Relaxed structures from a DFT study of the aqueous equilibrium [WO(C4H4O6)(OH)2(H2O)] ⇌ [WO2(C4H4O6)(OH)]⁻ + H2O + H⁺; ligand, in any protonation state: L-tartrate

They can include metastable forms and fragments. Learned potentials proposed many of the starting structures.

A dissolved species (4 C, 8 H, 10 O and 1 W atoms, singlet), relaxed in B3LYP-D4 in a continuum of water:
23
pbc="F F F"
W -1.466 1.569 -0.481
O 0.553 2.013 -0.519
C 1.428 1.1 -0.856
O 2.632 1.283 -0.914
C 0.762 -0.245 -1.181
O -0.621 -0.08 -1.022
C 1.305 -1.363 -0.284
O 1.091 -1.074 1.09
C 0.632 -2.694 -0.641
O 0.047 -3.325 0.366
O 0.637 -3.149 -1.766
H 0.997 -0.497 -2.229
H 2.378 -1.481 -0.496
O -1.567 3.176 0.518
O -3.09 0.723 -0.003
O -0.906 0.696 1.642
O -1.964 2.192 -1.998
H 1.936 -1.044 1.566
H -0.689 1.329 2.345
H -0.974 3.389 1.257
H 0.159 -2.788 1.181
H -3.126 0.216 0.827
H -0.155 0.056 1.597

A dissolved species (4 C, 6 H, 9 O and 1 W atoms, singlet), relaxed in B3LYP-D4 in a continuum of water:
20
pbc="F F F"
W 1.429 1.587 -0.149
O -0.539 1.902 0.399
C -1.158 0.994 1.118
O -2.316 1.075 1.485
C -0.244 -0.207 1.399
O 1.069 0.231 1.177
C -0.539 -1.405 0.459
O -1.778 -2.02 0.693
C -0.472 -1.001 -1.01
O 0.256 -0.103 -1.428
O -1.223 -1.677 -1.84
H -0.372 -0.548 2.437
H 0.297 -2.114 0.602
O 0.929 2.617 -1.652
O 2.259 2.765 0.769
O 2.911 0.672 -0.878
H -1.672 -2.732 1.343
H 0.145 2.416 -2.19
H -1.783 -2.308 -1.336
H 2.802 -0.143 -1.399

A dissolved species (4 C, 8 H, 10 O and 1 W atoms, singlet), relaxed in B3LYP-D4 in a continuum of water:
23
pbc="F F F"
W -1.226 1.76 -0.477
O 0.828 2.01 -0.425
C 1.627 1.027 -0.751
O 2.843 1.102 -0.777
C 0.851 -0.249 -1.115
O -0.516 0.051 -1.023
C 1.237 -1.411 -0.19
O 1.085 -0.996 1.151
C 0.399 -2.636 -0.563
O -0.44 -3.02 0.389
O 0.509 -3.187 -1.64
H 1.108 -0.528 -2.15
H 2.286 -1.673 -0.405
O -1.22 3.355 0.547
O -2.943 1.06 -0.096
O -0.852 0.807 1.641
O -1.592 2.459 -1.998
H 1.448 -1.659 1.759
H -0.631 1.4 2.376
H -0.649 3.495 1.319
H -0.941 -3.805 0.093
H -3.06 0.534 0.714
H -0.154 0.105 1.622

A dissolved species (4 C, 8 H, 10 O and 1 W atoms, singlet), relaxed in B3LYP-D4 in a continuum of water:
23
pbc="F F F"
W -1.354 1.717 -0.318
O 0.667 2.115 -0.383
C 1.514 1.216 -0.819
O 2.715 1.395 -0.931
C 0.815 -0.103 -1.182
O -0.56 0.085 -0.989
C 1.358 -1.26 -0.331
O 1.263 -0.906 1.032
C 0.608 -2.542 -0.695
O -0.099 -3.051 0.304
O 0.672 -3.033 -1.805
H 1.023 -0.325 -2.242
H 2.409 -1.421 -0.624
O -1.43 3.259 0.789
O -2.971 0.844 0.118
O -0.647 0.842 1.757
O -1.863 2.472 -1.769
H 1.741 -1.54 1.588
H -1.323 0.549 2.387
H -0.941 3.275 1.628
H -0.545 -3.87 0.013
H -3.046 0.183 0.827
H -0.004 0.098 1.648

A dissolved species (4 C, 8 H, 10 O and 1 W atoms, singlet), relaxed in B3LYP-D4 in a continuum of water:
23
pbc="F F F"
W -0.284 1.533 -0.95
O 2.373 -2.585 -1.066
C 1.473 -1.856 -1.431
O 1.335 -1.499 -2.699
C 0.404 -1.316 -0.472
O -0.456 -0.436 -1.128
C 1.05 -0.531 0.723
O 0.905 0.822 0.439
C 0.367 -0.903 2.037
O -0.533 -0.265 2.555
O 0.858 -2.021 2.547
H -0.146 -2.202 -0.111
H 2.115 -0.796 0.82
O -0.207 3.223 -0.077
O -1.885 1.674 -1.967
O 0.82 1.896 -2.214
O -1.937 1.14 0.698
H 0.37 -2.271 3.356
H -1.53 0.733 1.5
H -2.717 1.307 -1.623
H -2.43 1.919 0.999
H 0.558 -0.904 -2.777
H -0.503 3.34 0.841

A dissolved species (4 C, 8 H, 10 O and 1 W atoms, singlet), relaxed in B3LYP-D4 in a continuum of water:
23
pbc="F F F"
W -1.04 -0.186 -2.346
O -1.999 0.064 -0.218
C -1.279 0.672 0.577
O -1.659 0.895 1.802
C 0.045 1.217 0.055
O 0.318 0.611 -1.163
C 1.212 1.088 1.042
O 0.809 1.784 2.215
C 1.537 -0.369 1.396
O 2.701 -0.475 2.012
O 0.797 -1.313 1.183
H -0.129 2.305 -0.073
H 2.105 1.548 0.591
O -1.821 1.255 -2.918
O -0.386 -2.107 -1.166
O -2.568 -1.342 -2.577
O 0.05 -0.65 -3.616
H -0.926 1.33 2.311
H 1.537 1.855 2.855
H 2.865 -1.401 2.28
H 0.257 -2.644 -1.656
H 0.045 -1.878 -0.311
H -2.472 -2.259 -2.274

A dissolved species (4 C, 6 H, 9 O and 1 W atoms, singlet), relaxed in B3LYP-D4 in a continuum of water:
20
pbc="F F F"
W -1.433 -0.088 -1.284
O -1.119 -1.997 -0.54
C -0.591 -2.097 0.657
O -0.275 -3.14 1.198
C -0.38 -0.697 1.268
O -1.329 0.13 0.641
C 1.009 -0.181 0.837
O 0.941 -0.225 -0.584
C 1.229 1.224 1.396
O 1.196 2.174 0.467
O 1.41 1.423 2.577
H -0.493 -0.702 2.359
H 1.81 -0.829 1.223
O -1.001 1.725 -1.562
O -0.746 -0.811 -2.883
O -3.114 -0.077 -1.595
H 1.648 0.285 -1.014
H 1.352 3.05 0.871
H -0.225 2.102 -1.103
H 0.111 -1.269 -2.928

A dissolved species (4 C, 8 H, 10 O and 1 W atoms, singlet), relaxed in B3LYP-D4 in a continuum of water:
23
pbc="F F F"
W -0.419 0.178 1.798
O 2.667 -2.135 -1.24
C 2.365 -1.294 -0.417
O 3.028 -1.161 0.722
C 1.219 -0.298 -0.633
O 1.042 0.509 0.49
C -0.138 -1.042 -0.894
O -0.862 -0.989 0.291
C -0.9 -0.384 -2.043
O -1.805 0.42 -1.902
O -0.448 -0.78 -3.222
H 1.51 0.308 -1.508
H 0.051 -2.087 -1.187
O 0.137 1.782 2.647
O -2.201 -0.022 2.448
O 0.317 -0.935 2.878
O -1.605 1.745 0.462
H 2.615 -0.435 1.241
H -0.911 -0.308 -3.942
H 0.209 2.641 2.2
H -2.937 0.38 1.958
H -1.802 1.338 -0.417
H -1.131 2.569 0.268

A dissolved species (4 C, 8 H, 10 O and 1 W atoms, singlet), relaxed in B3LYP-D4 in a continuum of water:
23
pbc="F F F"
W -2.061 -1.551 -0.44
O -2.211 0.33 0.317
C -1.342 1.305 0.21
O -1.531 2.427 0.644
C -0.075 0.931 -0.57
O 0.016 -0.493 -0.66
C 1.206 1.507 0.037
O 1.609 0.742 1.155
C 2.349 1.519 -0.986
O 2.225 1.985 -2.098
O 3.495 1.009 -0.563
H -0.213 1.324 -1.589
H 1.02 2.56 0.304
O -1.01 -3.129 -0.643
O -1.167 -1.763 1.71
O -3.551 -2.184 0.171
O -2.396 -1.127 -2.082
H 0.617 -0.808 0.045
H 1.271 1.134 1.976
H 3.377 0.68 0.355
H -0.28 -3.124 -1.285
H -0.372 -2.319 1.778
H -0.974 -0.955 2.215

A dissolved species with 12 outer waters (4 C, 32 H, 22 O and 1 W atoms, singlet), relaxed in B3LYP-D4 in a continuum of water:
59
pbc="F F F"
W -1.253 1.861 -1.371
O 0.761 2.335 -1.687
C 1.565 1.45 -2.218
O 2.719 1.677 -2.552
C 0.907 0.075 -2.372
O -0.436 0.207 -2.018
C 1.632 -0.96 -1.491
O 1.648 -0.499 -0.167
C 0.941 -2.313 -1.684
O 0.193 -2.716 -0.683
O 1.077 -2.944 -2.724
H 1.001 -0.236 -3.426
H 2.654 -1.075 -1.888
O -1.362 3.437 -0.404
O -2.7 0.881 -0.68
O -0.243 1.16 0.651
O -1.915 2.445 -2.851
H 2.237 -1.053 0.416
H -0.868 0.762 1.276
H -0.877 3.804 0.429
H -0.28 -3.627 -0.871
H -2.548 -0.048 -0.289
H 0.45 0.47 0.469
O -2.227 -1.46 0.34
H -1.346 -1.708 0.001
H -2.1 -1.257 1.304
O -1.095 -4.873 -1.022
H -0.73 -5.598 -0.491
H -1.971 -4.644 -0.605
O -3.318 1.671 2.026
H -3.204 1.554 1.061
H -4.248 1.909 2.16
O 0.547 -2.913 2.197
H -0.023 -2.269 2.643
H 0.35 -2.796 1.248
O -0.182 4.393 1.641
H -0.493 3.826 2.391
H 0.742 4.116 1.443
O -1.316 2.826 3.564
H -0.764 2.077 3.838
H -2.034 2.426 3.023
O 3.057 -1.998 1.529
H 3.518 -1.473 2.201
H 2.245 -2.344 1.972
O -3.402 -3.945 0.032
H -3.628 -4.307 0.903
H -3.07 -3.032 0.209
O 3.945 4.092 -1.697
H 3.559 3.29 -2.107
H 3.485 4.119 -0.835
O 2.85 -1.973 -4.707
H 2.987 -1.043 -4.471
H 2.225 -2.301 -4.026
O 2.187 3.544 0.53
H 2.618 2.807 0.99
H 1.668 3.119 -0.182
O -2.164 -0.679 2.93
H -2.634 0.166 2.739
H -1.337 -0.415 3.362

A dissolved species with 12 outer waters (4 C, 32 H, 22 O and 1 W atoms, singlet), relaxed in B3LYP-D4 in a continuum of water:
59
pbc="F F F"
W -0.745 1.562 -1.165
O 1.185 2.125 -1.609
C 2.014 1.292 -2.187
O 3.174 1.554 -2.459
C 1.349 -0.057 -2.507
O 0.019 0.021 -2.083
C 2.081 -1.234 -1.838
O 2.153 -1.012 -0.454
C 1.34 -2.52 -2.225
O 0.595 -3.041 -1.269
O 1.428 -2.988 -3.348
H 1.393 -0.2 -3.601
H 3.086 -1.301 -2.287
O -0.839 2.983 0.055
O -2.12 0.442 -0.541
O 0.456 0.687 0.625
O -1.543 2.356 -2.475
H 2.795 -1.639 -0.02
H -0.033 0.532 1.473
H -0.425 3.069 0.973
H 0.052 -3.867 -1.582
H -1.891 -0.464 -0.158
H 1 -0.106 0.387
O -0.896 -5.016 -1.86
H -0.486 -5.87 -1.65
H -1.61 -4.884 -1.181
O 0.105 3.24 2.493
H -0.226 2.386 2.855
H 1.065 3.092 2.329
O -3.37 1.287 1.848
H -3.082 1.064 0.938
H -4.122 0.701 2.022
O -2.83 4.966 0.568
H -2.414 5.214 1.423
H -2.233 4.271 0.229
O 3.779 -2.739 0.769
H 3.05 -3.313 1.109
H 4.199 -2.358 1.556
O -0.946 0.717 2.915
H -1.894 0.843 2.65
H -0.94 0.091 3.653
O -1.477 5.453 3.001
H -0.829 4.721 2.888
H -0.945 6.263 2.995
O 1.479 -4.149 1.273
H 0.954 -3.782 2.001
H 1.105 -3.74 0.469
O -1.424 -1.913 0.406
H -0.629 -2.149 -0.116
H -1.101 -1.765 1.309
O -2.766 -4.329 -0.021
H -2.358 -3.47 0.237
H -2.757 -4.866 0.786
O -0.326 1.98 -5.076
H -0.737 2.103 -4.199
H 0.563 1.65 -4.879
O 2.521 2.427 1.466
H 1.91 1.76 1.084
H 3.144 1.918 2.006

A dissolved species (4 C, 5 H, 9 O and 1 W atoms, charge -1, singlet), relaxed in B3LYP-D4 in a continuum of water:
19
pbc="F F F"
W -1.529 -0.56 -1.628
O 0.05 -1.756 -0.677
C 0.339 -1.477 0.547
O 1.277 -1.953 1.193
C -0.563 -0.388 1.141
O -1.65 -0.18 0.289
C 0.242 0.925 1.295
O 1.229 0.87 2.297
C 0.837 1.376 -0.044
O 0.344 1.104 -1.13
O 1.929 2.108 0.024
H -0.903 -0.689 2.145
H -0.476 1.712 1.581
O -0.366 -0.843 -3.138
O -2.327 0.876 -2.218
O -2.71 -1.823 -1.798
H 1.731 0.038 2.207
H 2.223 2.179 0.956
H 0.324 -1.519 -3.042

A dissolved species (4 C, 7 H, 10 O and 1 W atoms, charge -1, singlet), relaxed in B3LYP-D4 in a continuum of water:
22
pbc="F F F"
W -0.46 1.853 1.561
O -0.017 -0.179 2.036
C 0.119 -1.043 1.101
O 0.313 -2.253 1.311
C 0.036 -0.449 -0.312
O -0.426 0.854 -0.181
C -0.894 -1.265 -1.257
O -1.262 -0.46 -2.352
C -0.265 -2.564 -1.791
O 0.271 -3.404 -0.942
O -0.307 -2.801 -2.99
H 1.063 -0.463 -0.729
H -1.796 -1.562 -0.688
O 1.869 1.829 0.896
O -2.152 1.796 1.942
O -0.463 3.54 0.637
O 0.316 2.221 3.092
H -1.14 -1.008 -3.151
H 0.296 -3.026 0.013
H 2.059 1.986 -0.043
H 2.451 2.428 1.391
H 0.389 3.969 0.454

A dissolved species (4 C, 5 H, 9 O and 1 W atoms, charge -1, singlet), relaxed in B3LYP-D4 in a continuum of water:
19
pbc="F F F"
W -0.364 -0.048 -1.588
O -0.911 -1.791 -0.214
C -0.965 -1.428 1.019
O -1.168 -2.165 1.988
C -0.68 0.08 1.18
O -1.165 0.726 0.025
C 0.859 0.258 1.078
O 1.164 0.013 -0.269
C 1.279 1.675 1.478
O 1.829 2.391 0.507
O 1.132 2.121 2.599
H -1.11 0.495 2.101
H 1.383 -0.44 1.752
O 0.68 -1.332 -2.525
O -0.075 1.371 -2.523
O -2.078 -0.463 -2.328
H 0.961 -2.157 -2.095
H -2.619 -1.135 -1.882
H 1.848 1.831 -0.303

A dissolved species (4 C, 9 H, 11 O and 1 W atoms, charge -1, singlet), relaxed in B3LYP-D4 in a continuum of water:
25
pbc="F F F"
W 1.392 0.674 -1.841
O 1.108 2.705 1.748
C 0.587 1.661 2.111
O 0.296 1.437 3.366
C 0.295 0.524 1.1
O 0.476 1.033 -0.182
C -1.136 -0.076 1.222
O -1.428 -0.794 0.028
C -1.347 -1.048 2.411
O -1.958 -2.103 2.156
O -0.918 -0.701 3.554
H 1.033 -0.272 1.313
H -1.859 0.751 1.336
O -0.887 0.395 -2.379
O 1.599 -0.367 -3.471
O 0.96 -1.508 -1.081
O 3.022 0.495 -1.268
O 1.325 2.277 -2.512
H -1.948 -1.573 0.323
H 0.947 -2.141 -1.817
H -0.209 0.515 3.506
H 1.011 -0.159 -4.214
H -1.095 -0.179 -3.134
H -1.327 -0.012 -1.596
H 0.061 -1.532 -0.676

A dissolved species (4 C, 7 H, 10 O and 1 W atoms, charge -1, singlet), relaxed in B3LYP-D4 in a continuum of water:
22
pbc="F F F"
W -0.257 2.125 -0.236
O -0.525 1.282 1.669
C -0.309 0.019 1.886
O -0.466 -0.532 2.971
C 0.186 -0.727 0.638
O 0.223 0.165 -0.43
C -0.747 -1.9 0.301
O -2.022 -1.449 -0.111
C -0.114 -2.807 -0.762
O -0.88 -3.075 -1.811
O 1.001 -3.278 -0.654
H 1.185 -1.136 0.875
H -0.874 -2.527 1.198
O 2.064 1.975 0.449
O -0.081 3.664 0.593
O 0.537 2.462 -1.958
O -1.917 2.095 -0.744
H -1.909 -0.608 -0.592
H 2.612 1.341 -0.042
H -1.738 -2.611 -1.697
H 1.474 2.714 -1.993
H 2.559 2.81 0.451

A dissolved species (4 C, 5 H, 9 O and 1 W atoms, charge -1, singlet), relaxed in B3LYP-D4 in a continuum of water:
19
pbc="F F F"
W 0.414 1.75 1.696
O -0.413 -0.046 2.367
C -0.362 -1.127 1.645
O -0.847 -2.204 1.97
C 0.388 -0.91 0.325
O 0.844 0.412 0.285
C -0.525 -1.196 -0.875
O -1.613 -0.298 -0.952
C 0.279 -1.21 -2.183
O 1.311 -1.835 -2.322
O -0.249 -0.515 -3.183
H 1.23 -1.623 0.295
H -0.936 -2.213 -0.766
O -1.136 2.543 1.704
O 1.492 2.946 0.653
O 1.215 1.98 3.225
H -1.306 0.596 -0.717
H -1.082 -0.099 -2.876
H 1.295 3.05 -0.293

A dissolved species (4 C, 5 H, 9 O and 1 W atoms, charge -1, singlet), relaxed in B3LYP-D4 in a continuum of water:
19
pbc="F F F"
W 0.186 0.524 1.681
O 1.07 -1.331 1.275
C 1.495 -1.53 0.053
O 2.021 -2.556 -0.347
C 1.172 -0.315 -0.828
O 1.18 0.792 0.049
C -0.268 -0.475 -1.346
O -1.108 -0.38 -0.186
C -0.687 0.628 -2.35
O -1.716 1.275 -2.019
O 0.002 0.759 -3.384
H 1.893 -0.192 -1.646
H -0.394 -1.456 -1.83
O -0.95 -0.55 2.741
O 1.247 1.176 2.849
O -1.01 1.961 1.383
H -1.361 -1.362 2.399
H -1.784 0.292 -0.458
H -0.99 2.74 1.963

A dissolved species (4 C, 5 H, 9 O and 1 W atoms, charge -1, singlet), relaxed in B3LYP-D4 in a continuum of water:
19
pbc="F F F"
W -1.568 -0.857 -1.708
O -2.193 -1.001 0.28
C -1.601 -0.328 1.222
O -1.913 -0.369 2.407
C -0.451 0.532 0.688
O -0.44 0.44 -0.708
C 0.888 0.031 1.273
O 1.096 -1.335 1.02
C 2.037 0.879 0.729
O 1.985 2.135 1.166
O 2.892 0.457 -0.022
H -0.615 1.573 1.013
H 0.856 0.167 2.364
O -0.691 -0.162 -3.269
O -3.211 -0.62 -2.236
O -1.155 -2.548 -1.763
H 0.28 -0.157 -3.296
H 1.089 -1.491 0.061
H 2.716 2.655 0.78

A dissolved species with 12 outer waters (4 C, 29 H, 21 O and 1 W atoms, charge -1, singlet), relaxed in B3LYP-D4 in a continuum of water:
55
pbc="F F F"
W -2.493 -0.35 -0.735
O -1.469 -2.071 0.125
C -0.819 -1.864 1.212
O -0.05 -2.69 1.727
C -1.091 -0.48 1.832
O -2.182 0.075 1.151
C 0.081 0.535 1.742
O 1.118 0.334 2.664
C 0.578 0.669 0.3
O -0.072 0.205 -0.645
O 1.702 1.273 0.071
H -1.326 -0.614 2.9
H -0.378 1.508 1.985
O -1.854 -1.116 -2.356
O -2.675 1.312 -1.265
O -4.13 -0.954 -0.656
H 1.691 -0.436 2.411
H 2.058 1.857 0.868
H -1.207 -1.887 -2.413
O -6.28 0.687 -1.354
H -5.539 0.092 -1.103
H -7.076 0.155 -1.212
O 2.399 2.86 1.889
H 2.276 2.347 2.705
H 1.584 3.434 1.822
O 2.535 -1.84 1.947
H 1.687 -2.337 1.968
H 3.085 -2.219 2.65
O 3.19 -2.573 -0.691
H 2.778 -1.917 -1.294
H 3.062 -2.216 0.214
O -0.973 3.508 -0.852
H -1.606 2.76 -0.914
H -0.251 3.253 -1.474
O -0.041 -2.986 -2.707
H 0.688 -2.334 -2.801
H 0.211 -3.499 -1.9
O -0.622 0.826 -3.975
H -1.064 0.157 -3.404
H -0.08 0.303 -4.584
O 0.971 -4.255 -0.453
H 0.543 -3.836 0.322
H 1.816 -3.755 -0.548
O 1.018 2.574 -2.569
H 1.472 2.068 -1.873
H 0.471 1.908 -3.051
O 0.142 4.279 1.511
H -0.508 4.129 2.214
H -0.295 3.951 0.68
O 0.276 0.064 5.307
H 0.922 0.552 5.839
H 0.589 0.168 4.38
O 1.799 -0.916 -2.473
H 1.153 -0.363 -1.988
H 2.187 -0.336 -3.145

A dissolved species with 12 outer waters (4 C, 29 H, 21 O and 1 W atoms, charge -1, singlet), relaxed in B3LYP-D4 in a continuum of water:
55
pbc="F F F"
W -1.562 -0.477 -0.555
O -0.791 -1.649 1.135
C -0.709 -1.027 2.251
O -0.067 -1.414 3.241
C -1.392 0.344 2.241
O -2.125 0.47 1.059
C -0.308 1.447 2.338
O 0.323 1.444 3.596
C 0.676 1.344 1.161
O 0.387 0.728 0.132
O 1.833 1.941 1.231
H -2.046 0.444 3.121
H -0.812 2.42 2.218
O -0.208 -1.455 -1.446
O -1.78 0.873 -1.665
O -2.962 -1.485 -0.863
H 0.584 0.529 3.815
H 2.044 2.471 2.092
H 0.705 -1.673 -1.046
O 2.257 1.61 -3.044
H 2.809 1.822 -3.812
H 1.367 1.349 -3.412
O 3.464 0.415 -0.848
H 3.046 0.798 -1.654
H 3.119 0.962 -0.122
O -3.571 -3.53 0.917
H -4.454 -3.857 0.689
H -3.38 -2.83 0.253
O -0.199 0.996 -3.966
H -0.775 1.045 -3.172
H -0.233 0.045 -4.208
O 1.755 3.637 -1.23
H 1.961 2.956 -1.913
H 1.977 3.201 -0.39
O -3.27 -2.226 -3.622
H -3.244 -1.991 -2.673
H -2.336 -2.128 -3.906
O 2.15 -1.991 -0.531
H 2.652 -1.143 -0.611
H 2.154 -2.217 0.43
O 2.358 3.284 3.336
H 1.729 2.788 3.897
H 3.24 3.084 3.692
O 2.153 -2.724 2.144
H 2.932 -2.398 2.62
H 1.385 -2.315 2.603
O -1.056 3.556 -1.073
H -1.294 2.626 -1.266
H -0.075 3.58 -1.136
O -3.516 -2.356 3.428
H -2.64 -2.553 3.79
H -3.518 -2.777 2.537
O -0.509 -1.783 -4.129
H 0.093 -2.436 -4.515
H -0.316 -1.775 -3.159

A dissolved species with 12 outer waters (4 C, 29 H, 21 O and 1 W atoms, charge -1, singlet), relaxed in B3LYP-D4 in a continuum of water:
55
pbc="F F F"
W -0.514 -2.553 -1.08
O -1.227 -2.455 0.892
C -0.886 -1.489 1.675
O -1.288 -1.366 2.837
C 0.081 -0.503 1.026
O 0.184 -0.836 -0.331
C 1.467 -0.595 1.705
O 1.942 -1.917 1.746
C 2.435 0.323 0.958
O 2.258 1.595 1.211
O 3.273 -0.115 0.18
H -0.316 0.517 1.148
H 1.37 -0.239 2.741
O 0.357 -1.994 -2.673
O -2.119 -2.783 -1.699
O 0.227 -4.105 -0.762
H 1.292 -1.625 -2.619
H 2.109 -2.226 0.84
H 2.853 2.211 0.614
O -3.414 -3.063 3.363
H -3.865 -2.75 4.161
H -2.636 -2.467 3.257
O -4.793 -2.575 0.994
H -4.347 -2.736 1.859
H -5.501 -1.948 1.197
O -0.088 2.92 2.223
H 0.735 2.469 1.955
H -0.516 2.295 2.855
O 2.796 -0.984 -2.486
H 2.855 -0.174 -3.016
H 2.934 -0.69 -1.562
O 0.09 5.341 -1.243
H -0.489 4.627 -0.864
H -0.462 5.791 -1.9
O -1.007 0 -4.063
H -0.547 -0.784 -3.686
H -0.573 0.162 -4.914
O 3.579 3.18 -0.253
H 4.395 2.782 -0.596
H 2.975 3.289 -1.048
O 0.026 1.402 -1.894
H -0.375 1.047 -2.719
H 0.176 0.6 -1.341
O 1.847 3.43 -2.248
H 1.275 4.185 -1.971
H 1.256 2.644 -2.153
O -1.301 3.217 -0.248
H -0.91 3.069 0.647
H -0.896 2.529 -0.825
O -1.204 1.14 4.029
H -2.127 1.339 4.245
H -1.226 0.244 3.621
O -1.115 -6.511 -1.294
H -0.626 -5.68 -1.109
H -0.425 -7.184 -1.381

A dissolved species with 12 outer waters (4 C, 29 H, 21 O and 1 W atoms, charge -1, singlet), relaxed in B3LYP-D4 in a continuum of water:
55
pbc="F F F"
W -1.697 -1.971 -1.237
O -2.401 -2.138 0.72
C -1.931 -1.392 1.67
O -2.282 -1.467 2.846
C -0.877 -0.404 1.176
O -0.83 -0.488 -0.223
C 0.506 -0.746 1.773
O 0.894 -2.063 1.48
C 1.528 0.277 1.279
O 1.392 1.452 1.824
O 2.376 -0.01 0.434
H -1.167 0.61 1.494
H 0.437 -0.653 2.867
O -0.642 -1.327 -2.678
O -3.292 -1.814 -1.91
O -1.226 -3.662 -1.195
H 0.355 -1.288 -2.498
H 1.007 -2.168 0.52
H 2.038 2.169 1.423
O 2.931 3.221 0.857
H 3.774 2.719 0.78
H 2.616 3.304 -0.083
O -1.49 1.073 -3.765
H -1.16 0.175 -3.526
H -1.166 1.25 -4.661
O 4.867 1.286 0.436
H 5.377 0.956 1.192
H 4.054 0.735 0.419
O -0.8 3.69 0.679
H 0.076 3.703 1.094
H -0.695 3.086 -0.094
O -0.352 1.932 -1.393
H -0.774 1.828 -2.274
H -0.444 1.042 -0.978
O -1.015 -5.159 1.206
H -1.097 -4.65 0.374
H -0.628 -6.004 0.934
O -2.694 2.692 2.5
H -1.986 2.988 1.885
H -2.267 2.056 3.114
O -1.62 0.804 4.327
H -2.151 0.821 5.138
H -1.849 -0.048 3.89
O 1.91 -1.394 -2.03
H 1.908 -2.338 -1.738
H 2.038 -0.888 -1.202
O -4.128 0.79 -2.836
H -3.984 -0.097 -2.454
H -3.26 0.99 -3.247
O 1.99 3.268 -1.681
H 2.591 2.765 -2.251
H 1.174 2.71 -1.608
O 1.58 -4.013 -1.245
H 0.602 -3.977 -1.174
H 1.888 -4.232 -0.352
